Relaxed surfaces of Sb3Te2Se2 (C2/m)

Miller indices refer to the conventional cell with roughly a = 14.1 Å, b = 4.3 Å, c = 7.5 Å, beta = 95.8°. A slab's termination, or an adsorbate's site, needn't be the most stable one. Unless it was free, the lattice is the bulk crystal's, which may come from another functional.

A (20-1) slab (18 Sb, 12 Se and 12 Te atoms), relaxed in r2SCAN+rVV10:
42
Lattice="8.4698 0 0 2.1175 9.6185 0 0 0 28.4776" pbc="T T F"
Se 2.183 0.518 7.132
Se 6.182 0.485 7.053
Sb 5.586 3.05 7.169
Sb 2.533 3.133 7.585
Te 2.178 6.575 8.103
Te 6.369 6.663 8.093
Sb 8.503 0.296 8.832
Sb 6.41 9.468 8.94
Te 8.505 2.965 9.626
Te 4.396 3.007 9.705
Sb 8.575 6.185 10.041
Sb 4.222 6.317 10.159
Se 8.453 8.8 10.877
Se 4.221 8.907 10.919
Se 2.178 5.677 12.315
Se 6.327 5.64 12.39
Sb 6.346 8.423 13.006
Sb 2.143 8.386 13.057
Te 8.499 1.984 13.341
Te 4.266 1.992 13.351
Sb 4.296 5.018 14.157
Sb 8.439 4.959 14.268
Te 4.236 7.993 15.084
Te 8.469 7.984 15.074
Sb 2.122 1.591 15.368
Sb 6.388 1.554 15.419
Se 6.408 4.337 16.035
Se 2.087 4.3 16.111
Se 8.514 1.07 17.506
Se 4.281 1.177 17.548
Sb 8.513 3.66 18.267
Sb 4.16 3.792 18.385
Te 8.339 6.97 18.72
Te 4.23 7.012 18.799
Sb 6.324 0.509 19.485
Sb 2.114 0.062 19.594
Te 6.366 3.314 20.332
Te 2.088 3.402 20.322
Sb 1.732 6.844 20.84
Sb 7.149 6.926 21.256
Se 2.082 9.459 21.293
Se 6.553 9.492 21.372

A (001) slab (6 Sb, 4 Se and 4 Te atoms), relaxed in r2SCAN+rVV10:
14
Lattice="4.2349 0 0 -2.1175 6.9948 0 0 0 27.0698" pbc="T T F"
Te 2.13 5.674 7.019
Sb 0.021 3.992 8.024
Se 2.131 1.864 9.212
Sb 0.021 0.082 9.861
Se 0.016 5.112 10.506
Sb 2.12 3.179 11.674
Te 0.017 1.361 12.67
Te 2.101 4.997 14.399
Sb -0.003 3.179 15.396
Se 2.102 1.247 16.564
Sb 2.096 6.277 17.209
Se -0.014 4.495 17.858
Sb 2.097 2.367 19.046
Te -0.012 0.685 20.051

A (40-1) slab (24 Sb, 16 Se and 16 Te atoms), relaxed in r2SCAN+rVV10:
56
Lattice="8.4698 0 0 2.1175 15.5267 0 0 0 27.2847" pbc="T T F"
Te 2.032 12.301 7.342
Te 6.337 12.29 7.342
Sb 8.49 0.163 7.528
Sb 6.938 8.903 7.854
Sb 1.588 9.049 7.962
Se 2.001 6.322 8.404
Se 6.486 6.303 8.371
Se 8.593 15.387 9.121
Sb 4.208 12.384 9.233
Se 4.051 15.257 9.174
Sb 8.405 12.614 9.324
Sb 4.218 6.576 10.031
Te 4.173 9.376 10.038
Te 8.408 9.425 10.205
Sb 8.508 6.288 10.33
Te 4.222 3.228 10.649
Te 8.467 3.253 10.589
Sb 8.435 0.072 11.308
Sb 4.237 0.241 11.458
Se 6.417 12.833 11.695
Se 2.022 12.855 11.663
Se 2.116 6.398 12.401
Se 6.371 6.42 12.429
Sb 6.338 3.737 12.614
Sb 2.117 3.722 12.706
Te 2.118 0.46 13.406
Te 6.295 0.536 13.426
Sb 8.423 12.966 13.557
Sb 4.282 12.931 13.728
Te 4.292 9.835 13.859
Te 8.47 9.911 13.878
Sb 8.47 6.649 14.578
Sb 4.249 6.634 14.671
Se 4.217 3.951 14.856
Se 8.471 3.972 14.884
Se 2.213 13.042 15.622
Se 6.288 13.064 15.59
Sb 6.35 10.129 15.827
Sb 2.152 10.298 15.977
Te 6.366 7.142 16.636
Te 2.12 7.118 16.695
Sb 2.079 4.082 16.955
Te 2.179 0.946 17.079
Te 6.415 0.995 17.247
Sb 6.369 3.794 17.254
Sb 4.3 13.283 17.96
Se 8.654 10.641 18.111
Sb 8.497 13.513 18.052
Se 4.112 10.51 18.164
Se 8.586 4.048 18.88
Se 4.101 4.067 18.914
Sb 0.53 1.322 19.323
Sb 3.649 1.467 19.431
Sb 2.098 10.207 19.756
Te 2.203 13.597 19.942
Te 6.367 13.607 19.943

A (201) slab (9 Sb, 6 Se and 6 Te atoms), relaxed in r2SCAN+rVV10:
21
Lattice="4.2349 0 0 -2.1175 10.503 0 0 0 27.5221" pbc="T T F"
Te 2.117 4.929 7.326
Sb 0 6.847 7.836
Se 2.117 9.093 8.284
Sb 2.117 0.258 8.864
Se 0 2.277 9.775
Sb 2.117 4.261 10.326
Te 0 6.373 10.777
Te 0 9.999 11.736
Sb 0 1.409 12.446
Se 2.117 3.574 13.09
Sb 0 5.421 13.761
Se 2.117 7.268 14.432
Sb 0 9.433 15.076
Te 0 0.842 15.786
Te 0 4.469 16.746
Sb 2.117 6.581 17.196
Se 0 8.565 17.747
Sb 0 0.081 18.658
Se 2.117 1.749 19.238
Sb 0 3.995 19.686
Te 2.117 5.913 20.196

A (10-1) slab (12 Sb, 8 Se and 8 Te atoms), relaxed in r2SCAN+rVV10:
28
Lattice="4.2349 0 0 0 15.1789 0 0 0 27.8217" pbc="T T F"
Te 0 12.681 7.111
Se 2.117 1.101 7.418
Sb 2.117 3.481 8.822
Sb 0 15.173 8.796
Sb 2.117 11.635 8.855
Te 2.117 6.384 10.364
Te 0 2.583 10.547
Se 2.117 13.707 10.492
Se 0 10.315 10.784
Sb 0 5.464 12.162
Sb 2.117 9.059 12.232
Sb 0 12.639 12.368
Te 0 0.441 13.725
Se 0 7.729 13.73
Se 2.117 4.168 14.092
Te 2.117 11.456 14.097
Sb 2.117 14.437 15.454
Sb 0 2.838 15.59
Sb 2.117 6.433 15.66
Se 2.117 1.582 17.037
Te 2.117 9.314 17.275
Se 0 13.369 17.329
Te 0 5.513 17.458
Sb 0 0.262 18.966
Sb 0 8.416 18.999
Sb 2.117 11.902 19.026
Se 0 10.796 20.403
Te 2.117 14.395 20.71

A (100) slab (12 Sb, 8 Se and 8 Te atoms), relaxed in r2SCAN+rVV10:
28
Lattice="7.2448 0 0 0 8.4698 0 0 0 28.2156" pbc="T T F"
Sb 0.389 0 7.321
Te 4.6 0 8.735
Se 0.849 1.996 8.905
Te 4.54 4.235 8.875
Se 0.849 6.474 8.905
Sb 5.766 2.117 10.424
Sb 5.766 6.353 10.424
Sb 2.174 0 10.693
Sb 2.117 4.235 10.867
Se 6.914 0 12.427
Se 6.919 4.235 12.364
Te 3.258 2.135 12.492
Te 3.258 6.335 12.492
Sb 0.614 2.065 14.108
Sb 0.614 6.405 14.108
Te 5.216 2.135 15.724
Te 5.216 6.335 15.724
Se 1.559 0 15.789
Se 1.554 4.235 15.851
Sb 6.356 4.235 17.349
Sb 6.299 0 17.523
Sb 2.707 2.117 17.791
Sb 2.707 6.353 17.791
Se 0.379 1.996 19.311
Te 3.933 4.235 19.34
Se 0.379 6.474 19.311
Te 3.873 0 19.481
Sb 0.839 0 20.894

A (10-1) slab (36 Sb, 24 Se and 24 Te atoms), relaxed in r2SCAN+rVV10:
84
Lattice="12.7047 0 0 4.2349 15.1789 0 0 0 27.8217" pbc="T T F"
Te 13.028 2.4 6.885
Te 8.526 3.119 6.996
Se 15.523 14.093 7.045
Te 4.426 2.409 7.085
Se 6.825 13.887 7.2
Se 10.825 14.116 7.235
Sb 15.982 11.822 8.258
Sb 6.238 11.639 8.35
Sb 8.57 0.12 8.56
Sb 0.225 0.213 8.623
Sb 2.315 3.534 8.61
Sb 10.55 3.787 8.832
Sb 8.841 14.748 8.779
Sb 6.396 3.556 8.851
Sb 11.628 11.51 9.355
Se 10.876 1.542 10.17
Se 6.746 1.376 10.293
Se 2.277 1.679 10.435
Te 10.55 8.136 10.402
Te 14.751 8.667 10.378
Te 6.253 8.493 10.474
Te 4.702 12.57 10.546
Te 13.366 13.326 10.526
Te 9.225 12.362 10.552
Se 8.64 4.815 10.728
Se 12.753 4.985 10.935
Se 4.168 5.115 10.87
Sb 12.434 9.836 11.628
Sb 6.321 6.101 12.208
Sb 8.314 9.601 12.196
Sb 4.329 2.637 12.268
Sb 8.663 2.557 12.283
Sb 12.869 2.694 12.314
Sb 4.048 9.672 12.256
Sb 2.112 6.228 12.435
Sb 10.67 6.173 12.525
Te 16.707 14.751 13.604
Te 8.267 14.91 13.577
Se 6.455 10.959 13.821
Te 12.433 14.82 13.759
Se 4.155 7.515 13.888
Se 8.451 7.472 13.896
Se 14.697 11.066 13.912
Te 6.587 3.589 14.047
Se 10.436 11.026 14.038
Te 2.299 3.741 14.117
Se 12.509 7.454 14.076
Te 10.708 3.458 14.251
Sb 4.013 12.203 15.309
Sb 1.916 0.553 15.403
Sb 8.277 12.188 15.411
Sb 10.393 0.571 15.491
Sb 6.137 0.71 15.542
Sb 10.579 8.827 15.605
Sb 12.61 12.294 15.63
Sb 14.754 8.707 15.697
Sb 6.305 8.6 15.901
Se 6.155 13.581 16.932
Se 14.792 13.364 16.966
Te 6.103 5.698 17.068
Te 10.325 5.898 17.144
Se 10.369 13.646 17.14
Te 1.898 6.178 17.326
Se 8.197 1.784 17.353
Se 12.462 1.814 17.421
Te 4.146 9.903 17.358
Te 12.63 9.959 17.413
Se 3.93 1.816 17.458
Te 8.27 9.976 17.467
Sb 4.156 6.697 18.845
Sb 6.261 3.24 18.888
Sb 8.408 14.798 18.902
Sb 2.029 3.333 19.01
Sb 12.513 14.764 18.971
Sb 10.309 3.247 19.052
Sb 16.829 15.081 19.138
Sb 8.637 6.85 19.178
Sb 11.571 6.839 19.509
Se 4.041 4.448 20.354
Se 8.203 4.422 20.387
Se 12.039 4.518 20.598
Te 6.222 0.467 20.7
Te 10.308 0.83 20.747
Te 1.877 1.149 20.804

A (30-1) slab (54 Sb, 36 Se and 36 Te atoms), relaxed in r2SCAN+rVV10 with the first 63 atoms held:
126
Lattice="12.7047 0 0 0 24.7931 0 0 0 26.7543" pbc="T T F"
Sb 0 0.307 11.242
Sb 4.235 0.307 11.242
Sb 8.47 0.307 11.242
Te 0 15.682 11.212
Te 4.235 15.682 11.212
Te 8.47 15.682 11.212
Se 0 3.15 11.255
Se 4.235 3.15 11.255
Se 8.47 3.15 11.255
Sb 0 18.801 11.341
Sb 4.235 18.801 11.341
Sb 8.47 18.801 11.341
Se 0 9.659 11.428
Se 4.235 9.659 11.428
Se 8.47 9.659 11.428
Sb 0 12.502 11.44
Sb 4.235 12.502 11.44
Sb 8.47 12.502 11.44
Te 0 21.92 11.47
Te 4.235 21.92 11.47
Te 8.47 21.92 11.47
Te 2.117 6.282 13.248
Te 6.352 6.282 13.248
Te 10.587 6.282 13.248
Sb 2.117 15.7 13.278
Sb 6.352 15.7 13.278
Sb 10.587 15.7 13.278
Se 2.117 18.542 13.291
Se 6.352 18.542 13.291
Se 10.587 18.542 13.291
Sb 2.117 9.401 13.377
Sb 6.352 9.401 13.377
Sb 10.587 9.401 13.377
Se 2.117 0.259 13.464
Se 6.352 0.259 13.464
Se 10.587 0.259 13.464
Sb 2.117 3.101 13.476
Sb 6.352 3.101 13.476
Sb 10.587 3.101 13.476
Te 2.117 12.52 13.506
Te 6.352 12.52 13.506
Te 10.587 12.52 13.506
Sb 0 6.299 15.314
Sb 4.235 6.299 15.314
Sb 8.47 6.299 15.314
Se 0 9.142 15.327
Se 4.235 9.142 15.327
Se 8.47 9.142 15.327
Te 0 21.674 15.284
Te 4.235 21.674 15.284
Te 8.47 21.674 15.284
Sb 0 0 15.413
Sb 4.235 0 15.413
Sb 8.47 0 15.413
Te 0 3.119 15.542
Te 4.235 3.119 15.542
Te 8.47 3.119 15.542
Se 0 15.651 15.5
Se 4.235 15.651 15.5
Se 8.47 15.651 15.5
Sb 0 18.494 15.512
Sb 4.235 18.494 15.512
Sb 8.47 18.494 15.512
Te 12.643 10.758 5.564
Sb 1.258 13.107 6.253
Te 4.303 9.726 6.943
Sb 0.625 6.641 7.044
Te 8.58 9.653 7.124
Sb 3.941 12.492 7.138
Se 3.903 3.651 7.174
Sb 3.55 6.264 7.188
Se 0.031 3.258 7.291
Se 8.477 3.554 7.413
Sb 8.512 6.218 7.532
Sb 8.626 12.506 7.627
Sb 0.763 9.427 7.868
Se 1.926 12.872 8.761
Sb 6.306 9.551 9.046
Sb 2.02 3.251 9.05
Sb 10.824 3.316 9.091
Sb 1.49 21.459 9.091
Sb 11.198 21.47 9.096
Te 2.118 0.216 9.171
Te 6.367 0.328 9.177
Te 10.586 0.32 9.161
Sb 10.818 9.43 9.167
Se 6.591 12.594 9.234
Te 6.376 6.575 9.322
Se 10.574 12.5 9.296
Sb 6.454 3.376 9.362
Se 1.981 18.901 9.41
Se 10.716 18.916 9.405
Te 1.95 6.387 9.516
Te 10.506 6.487 9.476
Se 6.352 19.005 9.512
Sb 6.36 21.739 9.647
Sb 10.58 21.929 17.11
Se 10.598 24.616 17.259
Se 2.248 24.694 17.344
Se 6.325 6.336 17.388
Se 10.61 6.34 17.391
Se 2.12 6.362 17.426
Te 2.113 12.346 17.395
Te 6.373 12.377 17.413
Te 10.562 12.367 17.42
Se 6.223 24.696 17.351
Sb 2.133 8.907 17.539
Sb 6.42 8.899 17.625
Sb 10.508 8.9 17.622
Sb 10.716 15.539 17.603
Sb 6.241 15.565 17.607
Te 6.338 18.545 17.602
Te 10.586 18.535 17.595
Te 2.132 18.555 17.599
Sb 2.112 15.576 17.707
Sb 2.754 22.144 17.666
Sb 5.747 22.147 17.659
Sb 0.024 12.22 19.328
Sb 4.209 12.273 19.324
Sb 8.46 12.665 19.348
Se 8.47 15.333 19.406
Se 0.021 15.396 19.412
Se 4.209 15.371 19.414
Te 8.463 9.141 19.62
Te 4.237 9.286 19.59
Te 12.701 9.28 19.592
